Relaxed surfaces of PrBi7Sn6O24 (P1)

Miller indices refer to the conventional cell with roughly a = 5.6 Å, b = 5.6 Å, c = 17.2 Å, alpha = 90.0°, beta = 80.8°, gamma = 89.9°. A slab's termination, or an adsorbate's site, needn't be the most stable one. Unless it was free, the lattice is the bulk crystal's, which may come from another functional.

A (001) slab (7 Bi, 24 O, 1 Pr and 6 Sn atoms), relaxed in r2SCAN with the first 16 atoms held:
38
Lattice="5.5472 0 0 -0.0012 5.5875 0 0 0 31.4006" pbc="T T F"
O 4.454 1.006 12.376
O 3.788 3.79 12.367
Sn 5.539 2.741 12.537
Sn 2.733 5.578 12.572
O 0.398 2.729 14.448
O 2.294 5.518 14.47
Bi 0.154 0.601 15.518
Bi 2.518 3.391 15.519
O 1.461 1.739 16.784
O 1.211 4.532 16.783
O 4.24 1.745 16.855
O 3.982 4.539 16.857
Bi 2.912 0.578 18.059
Bi 5.311 3.373 18.06
O 3.124 2.732 19.218
O 5.1 5.526 19.211
O 3.801 3.849 7.731
O 4.443 1.029 7.974
Sn 5.416 2.775 8.228
Sn 2.786 5.525 8.215
O 1.471 1.47 8.531
O 1.111 4.348 8.478
O 5.098 2.691 10.245
O 3.16 5.339 10.212
Pr 0.025 0.183 10.273
Bi 2.76 3.036 10.528
O 1.537 1.491 11.799
O 1.216 4.273 11.794
Sn 2.727 2.698 21.108
Sn 5.49 5.492 21.105
O 1.858 0.74 21.174
O 0.812 3.533 21.174
O 4.362 1.489 21.859
O 3.857 4.284 21.859
Bi 2.635 0.253 23.131
Bi 0.038 3.048 23.132
O 2.171 2.45 23.196
O 0.501 5.243 23.195

A (1-14) slab (28 Bi, 96 O, 4 Pr and 24 Sn atoms), relaxed in r2SCAN with the first 62 atoms held:
152
Lattice="7.8726 0 0 1.8477 22.2705 0 0 0 27.5811" pbc="T T F"
O 5.957 3.821 11.474
O 6.114 12.248 11.499
O 5.704 18.73 11.475
O 2.087 6.064 11.657
O 3.799 2.05 11.849
O 6.068 9.516 11.808
Bi 2.114 14.23 11.95
Bi 8.032 10.999 11.959
Sn 7.668 18.175 12.036
Sn 3.789 18.212 12.071
Bi 1.983 20.963 12.077
Bi 5.979 21.02 12.106
Bi 4.386 11.176 12.185
Bi 6.312 14.393 12.16
O 1.76 18.693 12.155
Sn 1.859 1.943 12.344
Bi 4.063 4.881 12.32
Sn 5.794 1.943 12.363
Pr 7.957 4.768 12.492
Sn 1.862 7.826 12.696
Sn 5.79 7.831 12.759
O 7.742 2.05 12.885
O 3.956 13.358 12.907
O 7.738 7.137 13.02
O 8.076 13.524 13.001
O 7.401 16.54 13.019
O 3.855 20.044 13.137
O 3.794 7.985 13.214
O 7.276 19.686 13.416
O 5.373 0.231 13.491
O 4.026 16.896 13.459
O 2.049 3.552 13.621
O 1.987 0.631 13.96
O 5.397 5.84 13.977
O 5.337 2.87 14.151
O 1.336 8.91 14.399
O 5.418 11.589 14.398
O 5.912 14.632 14.401
O 1.992 6.261 14.564
O 2.149 14.688 14.589
O 9.612 21.17 14.564
O 5.995 8.503 14.747
O 7.707 4.489 14.939
O 2.103 11.955 14.898
Bi 4.067 13.439 15.049
Bi 6.022 16.67 15.04
Sn 3.703 20.615 15.126
Bi 4.043 1.133 15.167
Bi 0.166 1.189 15.196
Bi 2.348 16.833 15.25
Sn 7.696 20.651 15.161
O 5.668 21.133 15.245
Bi 8.294 13.616 15.275
Sn 5.766 4.383 15.434
Bi 7.971 7.321 15.41
Sn 1.829 4.382 15.453
Pr 3.992 7.208 15.581
Sn 1.825 10.271 15.849
Sn 5.77 10.265 15.786
O 3.777 4.49 15.975
O 7.863 15.798 15.997
O 4.111 15.963 16.091
O 5.545 0.799 7.956
O 3.79 17.74 7.958
O 7.649 19.742 8.139
O 1.545 4.161 8.163
O 5.801 9.894 8.325
O 1.598 16.178 8.28
O 5.54 7.035 8.449
O 2.316 1.299 8.635
O 6.241 3.777 8.613
O 2.359 9.895 8.566
O 5.864 15.941 8.682
O 1.995 21.253 8.667
Bi 0.38 2.621 8.877
Sn 3.741 15.964 8.9
O 2.362 7.213 8.951
Bi 6.062 11.809 9.03
Bi 2.055 18.64 9.012
Bi 5.982 18.845 9.029
Bi 2.274 12.003 9.148
Sn 7.85 21.567 9.065
Bi 0.793 8.636 9.166
Sn 7.772 15.774 9.174
Pr 4.433 2.297 9.253
Bi 4.441 8.56 9.32
O 5.607 21.032 9.393
Sn 3.758 21.795 9.375
Sn 5.905 5.453 9.586
O 3.483 14.18 9.641
Sn 1.933 5.386 9.662
O 7.944 11.043 9.826
O 3.878 4.737 9.929
O 4.173 11.383 9.965
O 7.825 5.839 10.144
O 7.78 17.567 10.095
O 7.996 14.286 10.399
O 3.198 17.065 10.508
O 3.336 19.889 10.475
O 5.951 0.889 10.611
O 1.295 3.351 10.817
O 7.792 20.388 10.858
O 1.602 0.259 11.207
O 5.278 6.546 11.298
O 1.427 9.116 11.25
O 2.018 12.165 11.285
O 5.946 0.166 16.174
O 3.398 19.011 16.19
O 3.805 9.579 16.254
O 7.703 10.415 16.318
O 7.746 19.186 16.432
O 3.374 22.15 16.386
O 1.361 2.74 16.544
O 5.949 6.131 16.558
O 5.979 3.147 17.025
O 1.436 8.374 16.97
O 1.357 5.441 17.3
O 1.735 13.924 17.355
O 2.096 16.917 17.464
O 5.447 11.177 17.6
O 6.064 17.042 17.59
O 3.889 0.937 17.685
O 5.908 8.596 17.944
O 2.066 10.857 17.853
O 6.021 14.36 17.948
O 7.798 1.03 18.081
Sn 5.835 0.478 18.246
O 3.762 7.199 18.163
Bi 7.998 16.109 18.171
Sn 1.982 0.439 18.297
Bi 4.163 16.178 18.264
Bi 2.47 19.268 18.275
Bi 6.559 19.279 18.284
Bi 8.099 3.112 18.45
Bi 4.376 3.362 18.535
Sn 5.881 6.611 18.472
Sn 1.733 6.966 18.476
Bi 3.844 9.489 18.595
Pr 7.888 9.653 18.665
Sn 1.919 12.645 18.752
Sn 5.767 12.7 18.802
O 3.86 20.889 18.943
O 7.863 20.945 18.894
O 3.99 18.123 19.085
O 8.087 18.121 19.08
O 7.712 7.141 19.164
O 1.963 2.153 19.313
O 7.779 12.064 19.345
O 5.714 2.05 19.484
O 5.468 5.033 19.479
O 3.809 12.526 19.535
O 1.986 8.624 19.609

A (114) slab (28 Bi, 96 O, 4 Pr and 24 Sn atoms), relaxed in r2SCAN with the first 58 atoms held:
152
Lattice="7.8743 0 0 1.8476 22.2683 0 0 0 27.6402" pbc="T T F"
O 8.023 8.522 11.635
Sn 5.859 2.958 11.829
Sn 1.976 2.981 11.857
Pr 1.957 22.137 12.131
Sn 3.836 19.377 12.196
Sn 7.759 19.368 12.188
Bi 5.959 22.264 12.285
Bi 0.575 6.343 12.354
Bi 2.503 9.557 12.385
O 5.827 13.864 12.373
Bi 2.138 16.144 12.442
Sn 3.862 13.34 12.514
Sn 7.848 13.37 12.465
Bi 6.018 16.127 12.506
Bi 4.227 6.161 12.584
Bi 6.176 9.392 12.591
O 1.838 19.62 12.649
O 2.243 4.69 12.756
O 6.099 1.198 12.919
O 2.305 7.412 13.04
O 1.89 13.901 13.059
O 5.564 4.285 13.233
O 6.068 7.354 13.23
O 4.074 21.213 13.172
O 1.484 1.627 13.255
O 7.297 17.972 13.571
O 7.293 20.855 13.573
O 4.022 15.588 13.681
O 4.172 18.483 13.959
O 7.347 15.263 14.13
O 4.179 9.612 14.171
O 7.448 12.412 14.215
O 3.929 0.698 14.419
O 4.022 12.764 14.498
O 8.232 6.249 14.633
O 7.555 9.268 14.619
O 4.114 6.083 14.725
O 1.869 16.905 14.694
O 9.697 22.099 14.655
Sn 1.951 0.519 14.919
Sn 5.941 0.542 14.947
Pr 5.922 19.698 15.221
Sn 3.85 16.929 15.278
Sn 7.801 16.938 15.285
Bi 4.541 3.904 15.444
Bi 2.05 19.825 15.374
Bi 6.469 7.118 15.475
O 1.918 11.425 15.463
Bi 6.104 13.705 15.532
Sn 3.939 10.931 15.554
Sn 7.827 10.902 15.604
Bi 2.109 13.688 15.595
Bi 0.318 3.722 15.673
Bi 2.267 6.953 15.681
O 5.804 17.181 15.739
O 6.208 2.251 15.846
O 4.038 21.028 16.008
O 5.856 11.462 16.149
O 2.067 1.384 7.973
O 3.92 4.948 8.122
O 7.714 17.034 8.164
O 7.637 19.938 8.23
O 7.925 4.951 8.272
O 3.946 17.153 8.326
O 9.671 22.177 8.542
O 4.155 10.85 8.561
O 8.205 10.834 8.564
O 4.022 13.625 8.683
Sn 5.951 5.404 8.826
O 7.998 13.663 8.774
Sn 2.005 5.347 8.906
Pr 3.961 2.361 9.005
Bi 0.201 2.229 9.053
Bi 6.399 18.375 9.103
Sn 3.773 21.959 9.105
O 5.788 22.142 9.117
Bi 2.207 18.099 9.2
Sn 7.796 21.627 9.156
Sn 3.984 15.441 9.339
Bi 4.296 8.894 9.391
Bi 2.648 12.015 9.361
Bi 6.695 11.999 9.371
Sn 7.822 15.472 9.408
O 6.088 7.136 9.547
Bi 8.144 8.845 9.461
O 1.918 16.015 9.569
O 6.014 1.363 9.785
O 2.111 3.604 9.848
O 5.881 15.923 9.977
O 5.481 4.012 10.12
O 6.195 9.75 10.097
O 2.251 9.644 10.196
O 1.944 6.684 10.262
O 3.3 20.556 10.416
O 1.484 1.134 10.557
O 7.957 18.073 10.655
O 3.345 17.748 11.101
O 7.974 21.122 11.053
O 7.885 11.88 11.233
O 3.525 14.86 11.249
O 7.813 3.096 11.333
O 3.903 2.338 11.501
O 3.573 11.724 11.47
O 7.954 15.157 11.481
O 4.274 8.63 11.597
O 5.768 19.556 11.626
O 6.284 4.934 16.227
O 8.01 18.867 16.19
O 2.171 4.905 16.347
O 1.58 1.825 16.377
O 3.694 15.241 16.425
O 7.231 21.65 16.46
O 3.253 18.309 16.716
O 7.963 13.163 16.773
O 7.933 16.036 17.138
O 8.181 7.023 17.231
O 3.396 9.882 17.219
O 3.417 12.678 17.303
O 1.883 20.661 17.471
O 7.983 10.333 17.561
O 4.289 4.024 17.688
O 5.831 19.692 17.682
O 8.145 3.758 17.812
O 3.734 6.932 17.965
Sn 3.915 20.281 18.047
Sn 7.801 20.29 18.012
O 5.822 13.74 18.223
Bi 4.622 1.06 18.288
Sn 3.938 14.493 18.262
Bi 0.915 1.322 18.448
Sn 7.979 8.5 18.438
Bi 2.39 4.624 18.503
Bi 6.195 4.406 18.607
Bi 6.221 11.59 18.647
Sn 7.959 14.34 18.557
Bi 6.405 17.24 18.557
Sn 4.049 8.65 18.745
Bi 2.277 11.187 18.746
O 4.311 22.141 18.699
Pr 2.212 17.355 18.808
O 2.048 14.619 18.85
O 6.115 8.702 19.007
O 2.424 2.586 19.123
O 8.07 18.625 19.084
O 6.057 2.448 19.186
O 4.322 16.157 19.183
O 7.517 21.834 19.236
O 1.784 8.963 19.341
O 7.866 12.53 19.52
O 3.451 19.062 19.474
O 7.537 15.855 19.739
O 4.021 10.361 19.773

A (01-2) slab (21 Bi, 72 O, 3 Pr and 18 Sn atoms), relaxed in r2SCAN with the first 53 atoms held:
114
Lattice="5.5875 0 0 2.7616 20.7028 0 0 0 30.6311" pbc="T T F"
Sn 2.749 1.102 12.338
Sn 5.576 6.309 12.332
Sn 2.754 16.507 12.463
O 4.353 2.042 13.09
O 4.216 17.829 13.099
O 3.788 6.702 13.332
Bi 6.186 10.387 13.258
O 6.999 17.938 13.268
O 1.476 2.333 13.396
Bi 3.044 4.58 13.484
O 4.529 12.022 13.473
O 1.737 12.156 13.683
Bi 3.062 19.848 13.656
O 2.729 15.102 13.783
O 5.281 20.312 13.775
O 1.003 7.066 13.889
O 5.319 4.533 13.985
O 2.726 9.615 14.037
Bi 6.163 14.01 14.224
Sn 5.532 2.584 14.694
Sn 2.738 7.783 14.719
Sn 5.542 17.946 14.745
Bi 3.388 11.655 15.254
O 5.356 0.635 15.433
O 5.523 16.156 15.456
O 3.841 18.845 15.544
O 2.655 5.572 15.56
O 5.515 10.65 15.626
O 3.813 2.842 15.811
O 4.535 13.569 15.773
Bi 3.092 0.565 15.942
Pr 5.762 5.91 15.944
O 7.329 13.705 15.991
O 6.643 19.127 15.984
O 4.279 7.836 16.121
Bi 3.37 15.297 16.25
O 0.991 3.299 16.266
O 1.491 8.018 16.403
Sn 2.748 4.075 17.021
Sn 5.575 9.282 17.015
Sn 2.753 19.479 17.147
O 1.454 0.099 17.782
O 4.352 5.015 17.773
Bi 6.185 13.36 17.941
O 4.236 0.208 17.951
O 3.786 9.675 18.015
O 1.475 5.306 18.079
Bi 3.043 7.553 18.168
O 4.528 14.994 18.157
Bi 0.299 2.118 18.34
O 7.323 15.129 18.366
O 2.518 2.582 18.458
O 2.728 18.075 18.467
Sn 2.826 13.517 7.935
O 4.322 14.847 8.299
Bi 6.297 7.264 8.82
O 7.278 14.948 8.837
Bi 3.214 16.77 8.802
O 4.802 9.068 8.902
O 1.853 9.088 8.994
O 5.464 1.391 9.178
O 5.361 17.118 9.174
O 0.944 4.442 9.302
O 2.937 12.245 9.415
O 2.811 6.612 9.456
Bi 6.14 10.786 9.499
Sn 5.593 15.111 9.931
Sn 8.14 20.457 10.107
Sn 2.644 4.745 10.209
O 8.032 18.486 10.258
Bi 3.432 8.667 10.465
O 3.723 15.994 10.779
O 2.666 2.707 10.889
O 5.728 7.583 10.856
O 5.303 13.397 10.87
Pr 5.773 2.904 11.019
O 4.666 10.595 11.143
Bi 5.751 18.194 11.169
O 6.493 20.482 11.188
O 1.81 10.651 11.317
O 4.327 4.884 11.37
O 6.586 16.172 11.415
Bi 3.467 12.27 11.527
O 1.012 0.239 11.596
O 1.515 5.095 11.871
O 5.317 7.523 18.62
O 6.463 10.186 18.577
O 2.668 12.573 18.747
Bi 6.017 16.918 18.949
Sn 2.748 0.13 19.43
Sn 5.506 5.551 19.431
Sn 2.664 10.71 19.384
Bi 3.244 14.684 19.929
O 5.204 3.631 19.998
O 5.374 18.972 19.979
O 2.563 8.652 20.077
O 1.287 1.276 20.185
O 5.542 13.603 20.312
O 4.437 16.523 20.436
O 4.025 1.19 20.535
Bi 3.129 3.042 20.547
O 3.766 6.002 20.487
O 7.358 16.616 20.558
Bi 3.212 18.205 20.6
Pr 5.69 8.804 20.661
O 4.131 10.765 20.842
O 0.951 6.426 20.935
O 1.5 10.969 21.202
Sn 2.688 7.22 21.582
Sn 5.479 12.144 21.552
O 4.143 8.393 22.448
O 1.532 8.488 22.619
Bi 3.006 10.152 22.91
O 4.81 11.753 23.29

A (001) slab (7 Bi, 24 O, 1 Pr and 6 Sn atoms), relaxed in r2SCAN with the first 18 atoms held:
38
Lattice="5.5472 0 0 -0.0012 5.5875 0 0 0 31.4006" pbc="T T F"
O 1.539 1.494 11.832
O 1.204 4.281 11.83
O 4.454 1.006 12.376
O 3.788 3.79 12.367
Sn 5.539 2.741 12.537
Sn 2.733 5.578 12.572
O 0.398 2.729 14.448
O 2.294 5.518 14.47
Bi 0.154 0.601 15.518
Bi 2.518 3.391 15.519
O 1.461 1.739 16.784
O 1.211 4.532 16.783
O 4.24 1.745 16.855
O 3.982 4.539 16.857
Bi 2.912 0.578 18.059
Bi 5.311 3.373 18.06
O 3.124 2.732 19.218
O 5.1 5.526 19.211
O 3.799 3.848 7.743
O 4.437 1.028 7.988
Sn 5.413 2.773 8.239
Sn 2.782 5.522 8.226
O 1.466 1.467 8.545
O 1.107 4.345 8.489
O 3.15 5.339 10.225
Pr 0.024 0.18 10.29
O 5.096 2.692 10.256
Bi 2.757 3.032 10.546
Sn 2.728 2.698 21.108
Sn 5.49 5.492 21.105
O 1.859 0.74 21.175
O 0.812 3.534 21.174
O 4.362 1.489 21.86
O 3.857 4.284 21.859
Bi 2.635 0.254 23.132
Bi 0.038 3.048 23.133
O 2.171 2.451 23.196
O 0.5 5.244 23.196

A (001) slab with H added as an adsorbate (7 Bi, 1 H, 24 O, 1 Pr and 6 Sn atoms, net moment 0.1 μB), relaxed in r2SCAN with the first 28 atoms held:
39
Lattice="5.5472 0 0 -0.0012 5.5875 0 0 0 31.4006" pbc="T T F"
Bi 2.635 0.254 7.019
O 2.171 2.451 6.954
Bi 0.038 3.048 7.018
O 0.5 5.244 6.955
O 4.362 1.489 8.291
O 3.857 4.284 8.291
O 1.859 0.74 8.976
Sn 2.728 2.698 9.042
O 0.812 3.534 8.976
Sn 5.49 5.492 9.046
O 3.124 2.732 10.933
O 5.1 5.526 10.94
Bi 2.912 0.578 12.092
Bi 5.311 3.373 12.09
O 4.24 1.745 13.296
O 3.982 4.539 13.294
O 1.461 1.739 13.367
O 1.211 4.532 13.368
Bi 0.154 0.601 14.633
Bi 2.518 3.391 14.631
O 0.398 2.729 15.702
O 2.294 5.518 15.68
Sn 5.539 2.741 17.614
Sn 2.733 5.578 17.579
O 4.454 1.006 17.775
O 3.788 3.79 17.783
O 1.539 1.494 18.318
O 1.204 4.281 18.32
Bi 2.77 3.039 19.603
Pr 0.02 0.166 19.867
O 5.079 2.694 19.914
O 3.195 5.276 20.06
O 1.547 1.531 21.51
O 1.066 4.351 21.694
Sn 5.514 2.706 21.926
Sn 2.737 5.571 22.08
O 4.477 1.017 22.222
O 3.858 3.759 22.704
H 3.22 3.06 22.922

A (001) slab (7 Bi, 24 O, 1 Pr and 6 Sn atoms), relaxed in HSE06+D4 with the first 28 atoms held:
38
Lattice="5.5472 0 0 -0.0012 5.5875 0 0 0 31.4006" pbc="T T F"
Bi 2.635 0.254 7.019
O 2.171 2.451 6.954
Bi 0.038 3.048 7.018
O 0.5 5.244 6.955
O 4.362 1.489 8.291
O 3.857 4.284 8.291
O 1.859 0.74 8.976
Sn 2.728 2.698 9.042
O 0.812 3.534 8.976
Sn 5.49 5.492 9.046
O 3.124 2.732 10.933
O 5.1 5.526 10.94
Bi 2.912 0.578 12.092
Bi 5.311 3.373 12.09
O 4.24 1.745 13.296
O 3.982 4.539 13.294
O 1.461 1.739 13.367
O 1.211 4.532 13.368
Bi 0.154 0.601 14.633
Bi 2.518 3.391 14.631
O 0.398 2.729 15.702
O 2.294 5.518 15.68
Sn 5.539 2.741 17.614
Sn 2.733 5.578 17.579
O 4.454 1.006 17.775
O 3.788 3.79 17.783
O 1.539 1.494 18.318
O 1.204 4.281 18.32
Bi 2.758 3.039 19.573
Pr 0.018 0.189 19.831
O 5.089 2.684 19.853
O 3.16 5.332 19.883
O 1.453 1.459 21.568
O 1.115 4.338 21.604
Sn 5.411 2.78 21.848
Sn 2.78 5.528 21.86
O 4.415 1.053 22.101
O 3.82 3.877 22.348

A (001) slab with H added as an adsorbate (7 Bi, 1 H, 24 O, 1 Pr and 6 Sn atoms, net moment 1 μB), relaxed in HSE06+D4 with the first 28 atoms held:
39
Lattice="5.5472 0 0 -0.0012 5.5875 0 0 0 31.4006" pbc="T T F"
Bi 2.635 0.254 7.019
O 2.171 2.451 6.954
Bi 0.038 3.048 7.018
O 0.5 5.244 6.955
O 4.362 1.489 8.291
O 3.857 4.284 8.291
O 1.859 0.74 8.976
Sn 2.728 2.698 9.042
O 0.812 3.534 8.976
Sn 5.49 5.492 9.046
O 3.124 2.732 10.933
O 5.1 5.526 10.94
Bi 2.912 0.578 12.092
Bi 5.311 3.373 12.09
O 4.24 1.745 13.296
O 3.982 4.539 13.294
O 1.461 1.739 13.367
O 1.211 4.532 13.368
Bi 0.154 0.601 14.633
Bi 2.518 3.391 14.631
O 0.398 2.729 15.702
O 2.294 5.518 15.68
Sn 5.539 2.741 17.614
Sn 2.733 5.578 17.579
O 4.454 1.006 17.775
O 3.788 3.79 17.783
O 1.539 1.494 18.318
O 1.204 4.281 18.32
Bi 2.767 3.055 19.584
Pr 0.017 0.164 19.839
O 5.073 2.69 19.846
O 3.213 5.248 20.083
O 1.563 1.535 21.437
O 1.076 4.321 21.607
Sn 5.535 2.698 21.813
Sn 2.744 0 22.093
O 4.534 1.012 22.103
O 3.93 3.702 22.628
H 3.301 3.011 22.865
